Relaxed structures: P3121 GeO2(10-10) on R-3c Al6Ge5(10-11)

2 cells of GeO2(10-10) on 1 of Al6Ge5(10-11), with [1-21-3] along [1-10-1]; the film is strained by +3.3% and +1.1% in the plane and −0.9% along its normal. The learned potential PET-MAD placed the film on the substrate, for up to three pairs of terminations. DFT then relaxed up to 6 Å on each side of the interface, with the rest of the substrate held and the rest of the film rigid, and the same atoms of each slab alone.

The interface (36 Al, 60 Ge and 60 O atoms), relaxed in r2SCAN+rVV10:
156
Lattice="7.6489 0 0 -0.8778 7.5983 0 0 0 56" pbc="T T F"
Ge 6.705 1.045 6.816
Ge 3.734 4.057 7.133
Al 6.128 3.393 7.191
Al 4.457 6.586 7.332
Ge -0.394 5.582 8.018
Al 1.026 0.563 8.231
Ge 2.398 2.587 8.825
Al 5.067 4.872 9.202
Al 6.184 1.142 9.385
Ge 3.461 6.913 9.63
Al 0.392 3.788 9.775
Al 1.079 6.358 10.163
Al 3.818 1.624 10.675
Ge 5.846 3.264 10.968
Ge 0.318 0.432 11.094
Al 4.148 5.343 11.597
Ge 1.823 4.623 11.995
Al 1.305 2.208 12.596
Ge 5.86 6.576 12.799
Ge 3.542 0.972 13.126
Al 5.129 3.052 13.337
Al -0.061 5.067 13.767
Al 2.443 6.189 13.989
Al 5.78 0.607 14.42
Ge -0.282 2.686 14.631
Ge 4.171 4.681 14.958
Al 1.955 1.45 15.161
Ge 0.559 6.633 15.762
Al 5.868 5.841 16.363
Ge 2.913 3.269 16.566
Ge 5.261 0.324 16.893
Al 7.145 2.139 17.104
Al 1.217 4.813 17.534
Al 2.043 7.429 17.756
Al 4.641 2.504 18.187
Ge 6.526 4.32 18.398
Ge 1.225 1.374 18.725
Al 5.041 6.4 18.928
Ge 2.701 5.608 19.529
Al 2.183 3.193 20.13
Ge 6.738 7.561 20.333
Ge 4.42 1.957 20.66
Al 6.007 4.037 20.871
Al 0.817 6.053 21.301
Al 3.321 7.174 21.523
Al 6.657 1.592 21.954
Ge 0.596 3.671 22.165
Ge 5.049 5.666 22.492
Al 2.833 2.436 22.695
Ge 2.365 0.057 23.362
Al 6.777 6.868 23.822
Ge 3.735 4.286 24.072
Ge 6.162 1.289 24.435
Al 0.458 3.12 24.666
Al 2.127 5.86 25.102
Al 3.8 0.92 25.525
Al 5.563 3.552 25.535
Ge -0.2 5.311 25.916
Al 5.775 7.119 26.386
Ge 2.103 2.543 26.523
Ge 3.469 6.495 27.135
Ge 0.214 1.313 27.595
Ge 5.641 2.61 27.783
Al 2.507 4.459 28.223
Al 6.964 4.536 28.278
Al 4.374 0.742 28.693
O 0.933 4.746 29.197
O 6.198 5.202 29.846
Ge 1.187 0.945 29.894
O 3.054 1.364 29.915
O 5.466 0.542 30.079
Ge 4.356 4.447 30.109
Ge 0.127 5.438 30.714
O 0.396 2.1 30.994
O 0.515 7.091 30.951
Ge 4.494 1.518 31.136
O 3.564 5.637 31.209
O 4.854 3.2 31.326
O 0.428 4.597 32.196
Ge 0.664 2.87 32.517
O 4.418 0.633 32.624
Ge 3.976 6.507 32.643
O 2.33 2.518 32.928
O 5.692 6.254 32.936
O 7.202 2.371 33.771
O 2.949 5.992 33.963
O 0.352 7.273 34.228
O 4.611 3.474 34.267
Ge 3.121 2.607 34.49
Ge 6.508 6.408 34.479
Ge 6.211 3.269 34.919
Ge 1.947 7.068 34.919
O 3.494 1.056 35.196
O 6.88 4.855 35.196
O 1.99 3.514 35.468
O 5.376 7.313 35.468
O 6.201 2.458 36.465
O 1.937 6.257 36.465
Ge 6.569 0.782 36.809
Ge 2.306 4.581 36.809
O 0.62 0.549 37.162
O 4.005 4.349 37.162
O 5.507 0.353 38.12
O 1.243 4.152 38.12
O 2.93 1.555 38.434
O 6.315 5.354 38.434
Ge 1.427 0.71 38.704
Ge 4.813 4.509 38.704
Ge 4.518 1.369 39.146
Ge 0.255 5.168 39.146
O 5.187 2.955 39.423
O 0.924 6.755 39.423
O 0.298 1.614 39.696
O 3.683 5.413 39.696
O 4.508 0.558 40.693
O 0.244 4.357 40.693
Ge 0.613 2.682 41.036
Ge 3.998 6.481 41.036
O 2.312 2.449 41.389
O 5.698 6.248 41.389
O 7.199 2.252 42.348
O 2.936 6.052 42.348
O 4.623 3.454 42.661
O 0.359 7.253 42.661
Ge 3.12 2.609 42.932
Ge 6.506 6.408 42.932
Ge 6.211 3.269 43.373
Ge 1.947 7.068 43.373
O 3.494 1.056 43.651
O 6.88 4.855 43.651
O 1.99 3.514 43.923
O 5.376 7.313 43.923
O 6.191 2.445 44.912
O 1.927 6.244 44.912
Ge 6.665 0.799 45.233
Ge 2.401 4.598 45.233
O 0.764 0.645 45.402
O 4.15 4.444 45.402
O 5.831 0.418 46.699
O 1.568 4.217 46.699
O 3.138 1.612 46.753
O 6.523 5.411 46.753
Ge 1.576 0.846 46.925
Ge 4.962 4.645 46.925
O 5.281 3.169 47.796
O 1.018 6.968 47.796
O 0.556 1.905 47.912
O 3.941 5.704 47.912
Ge 3.982 2.103 48.231
Ge 1.337 3.435 48.244
Ge -0.281 5.902 48.231
Ge 4.723 7.235 48.244
O 4.596 0.745 49.139
O 2.8 3.045 49.134
O 0.332 4.544 49.139
O 6.186 6.844 49.134

The strained slab of P3121 GeO2(10-10) alone (30 Ge and 60 O atoms), relaxed in r2SCAN+rVV10:
90
Lattice="7.6489 0 0 -0.8778 7.5983 0 0 0 33.6" pbc="T T F"
O 6.073 1.479 6.871
O 1.813 5.278 6.874
O 3.308 2.251 7.891
O 6.695 6.051 7.891
Ge 5.012 1.814 8.049
Ge 0.75 5.613 8.051
O 0.549 1.807 8.694
O 3.936 5.608 8.693
Ge 2.232 1.492 9.014
Ge 5.62 5.292 9.012
O 5.863 3.482 9.052
O 1.6 7.282 9.054
O 4.857 0.859 9.621
O 0.594 4.657 9.622
Ge -0.11 3.059 9.709
Ge 3.277 6.859 9.709
O 2.301 2.342 10.553
O 5.687 6.141 10.553
O 7.207 2.42 11.302
O 2.944 6.22 11.302
O 4.608 3.465 11.846
O 0.345 7.264 11.846
Ge 3.13 2.571 12.06
Ge 6.515 6.37 12.06
Ge 6.221 3.238 12.487
Ge 1.958 7.038 12.487
O 3.505 1.026 12.765
O 6.89 4.825 12.765
O 2.001 3.484 13.037
O 5.386 7.283 13.037
O 6.211 2.427 14.034
O 1.947 6.227 14.034
Ge 6.579 0.752 14.377
Ge 2.316 4.551 14.377
O 0.63 0.519 14.731
O 4.016 4.319 14.731
O 5.517 0.323 15.689
O 1.254 4.122 15.689
O 2.94 1.524 16.003
O 6.326 5.324 16.003
Ge 1.438 0.679 16.273
Ge 4.823 4.479 16.273
Ge 4.528 1.339 16.715
Ge 0.265 5.138 16.715
O 5.197 2.925 16.992
O 0.934 6.724 16.992
O 0.308 1.584 17.264
O 3.694 5.383 17.264
O 4.518 0.528 18.261
O 0.255 4.327 18.261
Ge 0.623 2.651 18.605
Ge 4.009 6.451 18.605
O 2.323 2.419 18.958
O 5.708 6.218 18.958
O 7.21 2.222 19.916
O 2.946 6.021 19.916
O 4.633 3.424 20.23
O 0.37 7.223 20.23
Ge 3.13 2.579 20.501
Ge 6.516 6.378 20.501
Ge 6.221 3.238 20.942
Ge 1.958 7.038 20.942
O 3.505 1.026 21.22
O 6.89 4.825 21.22
O 2.001 3.484 21.492
O 5.386 7.283 21.492
O 6.201 2.414 22.48
O 1.938 6.213 22.48
Ge 6.675 0.769 22.801
Ge 2.412 4.568 22.801
O 0.774 0.615 22.971
O 4.16 4.414 22.971
O 5.842 0.388 24.268
O 3.148 1.582 24.322
O 1.578 4.187 24.268
O 6.533 5.381 24.322
Ge 1.587 0.815 24.493
Ge 4.972 4.615 24.493
O 5.292 3.139 25.365
O 1.028 6.938 25.365
O 0.566 1.874 25.48
O 3.952 5.673 25.48
Ge 3.993 2.073 25.799
Ge 1.347 3.405 25.813
Ge -0.271 5.872 25.799
Ge 4.733 7.204 25.813
O 4.606 0.714 26.708
O 2.811 3.015 26.703
O 0.343 4.514 26.708
O 6.196 6.814 26.703

The interface (36 Al, 60 Ge and 60 O atoms), relaxed in r2SCAN+rVV10:
156
Lattice="7.6489 0 0 -0.8778 7.5983 0 0 0 56" pbc="T T F"
Ge 6.705 1.045 6.504
Ge 3.734 4.057 6.821
Al 6.128 3.393 6.878
Al 4.457 6.586 7.019
Ge -0.394 5.582 7.706
Al 1.026 0.563 7.919
Ge 2.398 2.587 8.512
Al 5.067 4.872 8.89
Al 6.184 1.142 9.073
Ge 3.461 6.913 9.317
Al 0.392 3.788 9.462
Al 1.079 6.358 9.85
Al 3.818 1.624 10.362
Ge 5.846 3.264 10.655
Ge 0.318 0.432 10.782
Al 4.148 5.343 11.285
Ge 1.823 4.623 11.682
Al 1.305 2.208 12.283
Ge 5.86 6.576 12.486
Ge 3.542 0.972 12.813
Al 5.129 3.052 13.024
Al -0.061 5.067 13.455
Al 2.443 6.189 13.677
Al 5.78 0.607 14.107
Ge -0.282 2.686 14.318
Ge 4.171 4.681 14.645
Al 1.955 1.45 14.848
Ge 0.559 6.633 15.449
Al 5.868 5.841 16.05
Ge 2.913 3.269 16.254
Ge 5.261 0.324 16.58
Al 7.145 2.139 16.791
Al 1.217 4.813 17.222
Al 2.043 7.429 17.444
Al 4.641 2.504 17.875
Ge 6.526 4.32 18.085
Ge 1.225 1.374 18.412
Al 5.041 6.4 18.615
Ge 2.701 5.608 19.216
Al 2.183 3.193 19.818
Ge 6.738 7.561 20.021
Ge 4.42 1.957 20.348
Al 6.007 4.037 20.558
Al 0.817 6.053 20.989
Al 3.321 7.174 21.211
Al 6.657 1.592 21.642
Ge 0.596 3.671 21.852
Ge 5.049 5.666 22.179
Al 2.833 2.436 22.383
Ge 2.325 0.024 22.989
Al 6.772 6.841 23.576
Ge 3.721 4.295 23.811
Ge 6.11 1.333 24.086
Al 0.393 3.237 24.322
Al 2.046 5.833 24.858
Al 3.747 0.811 25.026
Al 5.595 3.571 25.309
Ge -0.205 5.303 25.867
Ge 2.013 2.384 26.012
Al 5.63 7.117 25.993
Ge 3.342 6.69 26.918
Al 3.434 4.199 27.023
Ge -0.016 1.341 27.204
Ge 5.69 2.872 27.75
Al -0.378 4.627 28.501
Al 4.282 0.978 28.604
O 6.711 6.018 29.331
Ge 7.362 0.153 29.412
Ge 2.85 3.511 29.358
O 2.967 1.729 29.471
O 0.924 3.987 29.733
O 5.425 0.3 29.883
O 3.653 4.081 30.864
O 0.421 0.514 30.999
O 6.373 3.16 31.138
O 2.218 6.871 31.136
Ge 0.276 3.911 31.423
Ge 4.613 0.078 31.47
Ge 4.778 3.231 31.885
Ge 0.633 7.072 31.881
O 0.041 5.456 32.187
O 4.314 1.591 32.276
O 1.434 2.984 32.338
O 4.877 6.7 32.34
O 1.582 0.275 33.438
O 4.856 4.04 33.434
Ge 1.152 1.948 33.721
Ge 4.529 5.725 33.743
O 7.103 2.201 34.069
O 2.837 6.021 34.072
O 2.208 2.429 35.024
O 5.593 6.228 35.024
O 4.784 1.227 35.338
O 0.521 5.026 35.338
Ge 6.287 2.072 35.608
Ge 2.024 5.871 35.608
Ge 3.196 1.413 36.05
Ge 6.582 5.212 36.05
O 5.913 3.625 36.328
O 1.649 7.425 36.328
O 7.417 1.167 36.599
O 3.153 4.967 36.599
O 3.207 2.224 37.597
O 6.592 6.023 37.597
Ge 7.101 0.1 37.94
Ge 2.838 3.899 37.94
O 5.402 0.333 38.293
O 1.138 4.132 38.293
O 0.515 0.529 39.252
O 3.9 4.329 39.252
O 6.477 3.127 39.565
O 2.214 6.926 39.565
Ge 4.594 0.173 39.836
Ge 0.331 3.972 39.836
Ge 4.889 3.312 40.277
Ge 0.626 7.111 40.277
O 4.22 1.726 40.555
O -0.043 5.525 40.555
O 1.46 3.067 40.827
O 4.846 6.866 40.827
O 1.514 0.324 41.824
O 4.899 4.123 41.824
Ge 1.145 2 42.167
Ge 4.531 5.799 42.167
O 7.095 2.232 42.521
O 2.831 6.031 42.521
O 2.208 2.429 43.479
O 5.593 6.228 43.479
O 4.784 1.227 43.792
O 0.521 5.026 43.792
Ge 6.287 2.072 44.063
Ge 2.024 5.871 44.063
Ge 3.199 1.413 44.48
Ge 6.585 5.212 44.48
O 5.896 3.634 44.76
O 1.632 7.433 44.76
O 7.252 1.138 45.192
O 2.988 4.937 45.192
O 3.322 2.325 45.982
O 6.707 6.124 45.982
Ge 6.665 0.488 46.708
O 0.788 3.621 46.738
Ge 2.402 4.287 46.708
O 4.174 7.42 46.738
O 6.046 2.173 47.481
Ge 4.217 2.268 47.544
O 1.782 5.972 47.481
Ge -0.046 6.067 47.544
O 0.267 0.092 47.879
O 3.653 3.891 47.879
Ge -0.112 3.219 48.311
Ge 3.274 7.019 48.311
O 3.514 1.054 48.55
O 6.9 4.853 48.55
O 0.628 2.362 49.468
O 4.014 6.161 49.468

The strained slab of P3121 GeO2(10-10) alone (30 Ge and 60 O atoms), relaxed in r2SCAN+rVV10:
90
Lattice="7.6489 0 0 -0.8778 7.5983 0 0 0 33.6" pbc="T T F"
O 5.219 0.155 6.992
O 2.741 1.679 7.001
O 0.956 3.954 6.991
O 6.127 5.479 7
Ge 3.807 0.612 7.91
Ge 2.182 3.091 7.88
Ge -0.457 4.411 7.91
Ge 5.568 6.89 7.88
O 0.225 0.246 8.223
O 3.611 4.045 8.223
O 6.28 3.002 8.351
O 2.017 6.801 8.351
Ge 4.774 3.151 9.213
Ge 0.511 6.95 9.213
O 4.195 1.51 9.389
O 1.425 2.777 9.425
O -0.068 5.309 9.389
O 4.81 6.576 9.424
O 1.487 0.182 10.736
O 4.872 3.981 10.735
Ge 1.159 1.907 10.894
Ge 4.544 5.706 10.894
O 7.123 2.215 11.223
O 2.859 6.014 11.223
O 2.227 2.436 12.174
O 5.612 6.235 12.174
O 4.803 1.234 12.487
O 0.54 5.033 12.487
Ge 6.306 2.079 12.758
Ge 2.043 5.878 12.758
Ge 3.216 1.42 13.2
Ge 6.601 5.219 13.2
O 5.932 3.633 13.477
O 1.669 7.432 13.477
O 7.436 1.175 13.749
O 3.172 4.974 13.749
O 3.226 2.231 14.746
O 6.611 6.03 14.746
Ge 7.121 0.107 15.09
Ge 2.857 3.906 15.09
O 5.421 0.34 15.443
O 1.158 4.139 15.443
O 0.534 0.536 16.401
O 3.92 4.336 16.401
O 6.496 3.134 16.715
O 2.233 6.933 16.715
Ge 4.613 0.18 16.985
Ge 0.35 3.979 16.985
Ge 4.908 3.319 17.427
Ge 0.645 7.119 17.427
O 4.239 1.733 17.705
O -0.024 5.532 17.705
O 1.48 3.074 17.977
O 4.865 6.873 17.977
O 1.533 0.331 18.974
O 4.918 4.13 18.974
Ge 1.164 2.007 19.317
Ge 4.55 5.806 19.317
O 7.114 2.239 19.67
O 2.85 6.039 19.67
O 2.227 2.436 20.629
O 5.612 6.235 20.629
O 4.803 1.234 20.942
O 0.54 5.033 20.942
Ge 6.306 2.079 21.213
Ge 2.043 5.878 21.213
Ge 3.218 1.42 21.629
Ge 6.604 5.219 21.629
O 5.915 3.641 21.909
O 1.651 7.44 21.909
O 7.271 1.145 22.342
O 3.007 4.944 22.342
O 3.341 2.332 23.132
O 6.726 6.131 23.132
Ge 6.684 0.495 23.858
O 0.807 3.628 23.888
Ge 2.421 4.294 23.858
O 4.193 7.427 23.888
O 6.065 2.18 24.631
O 1.802 5.979 24.631
Ge 4.236 2.275 24.694
Ge -0.027 6.074 24.694
O 0.286 0.099 25.029
O 3.672 3.899 25.029
Ge -0.093 3.227 25.46
Ge 3.293 7.026 25.46
O 3.533 1.061 25.7
O 6.919 4.86 25.7
O 0.647 2.369 26.618
O 4.033 6.168 26.618
